Crystal record: Fr2As3 (Fmmm)

Fr2As3 was derived from Fr2Bi3 (Fmmm; itself a constructed crystal) by replacing Bi by As.

The geometry is from PBEsol (VASP, 450 eV cutoff) under symmetry constraints. Single-point runs followed with the hybrid HSE06 (VASP).

Computing times, on virtual CPUs of a shared Intel Xeon server
Method | k-points | One run
PBEsol (VASP) | 5×5×5 | 4.9 min on 2 CPUs
HSE06 (VASP) | 3×3×3 | 10 min on 16 CPUs
One run is the wall time to compute the 10-atom cell from scratch, at fixed geometry with those k-points, plus any analysis of its bands, orbitals and charges, which differs between methods.

An atom moved by 0.9 Å as the cell relaxed, so its bonds may not be those that it was built with. The cell's proportions changed by 31% as it relaxed.

The crystal is orthorhombic (Fmmm). Its primitive cell in POSCAR format:
Fr2As3
1.0
0 5.2497 7.8815
4.8769 0 7.8815
4.8769 5.2497 0
As Fr
6 4
Direct
0.3472 0.3472 0.6528
0.6528 0.6528 0.3472
0.2121 0.6361 0.7879
0.7879 0.3639 0.2121
0.6361 0.2121 0.3639
0.3639 0.7879 0.6361
0.25 0.25 0.25
0.75 0.75 0.75
0.2268 0.7732 0.2268
0.7732 0.2268 0.7732

Property | Method and value
Band gap (eV) | PBEsol gives 0.29, HSE06 gives 0.90
Formation energy (eV/atom) | PBEsol gives −0.370
Volume per atom (Å³) | PBEsol gives 40.36

The PBEsol gap is so narrow that the bands may be crossed or inverted. r2SCAN in the program VASP has no result, as it relaxes the parent to another structure. The machine-learned potential PET-MAD-S 1.6 has no result, as it relaxes the parent to another structure.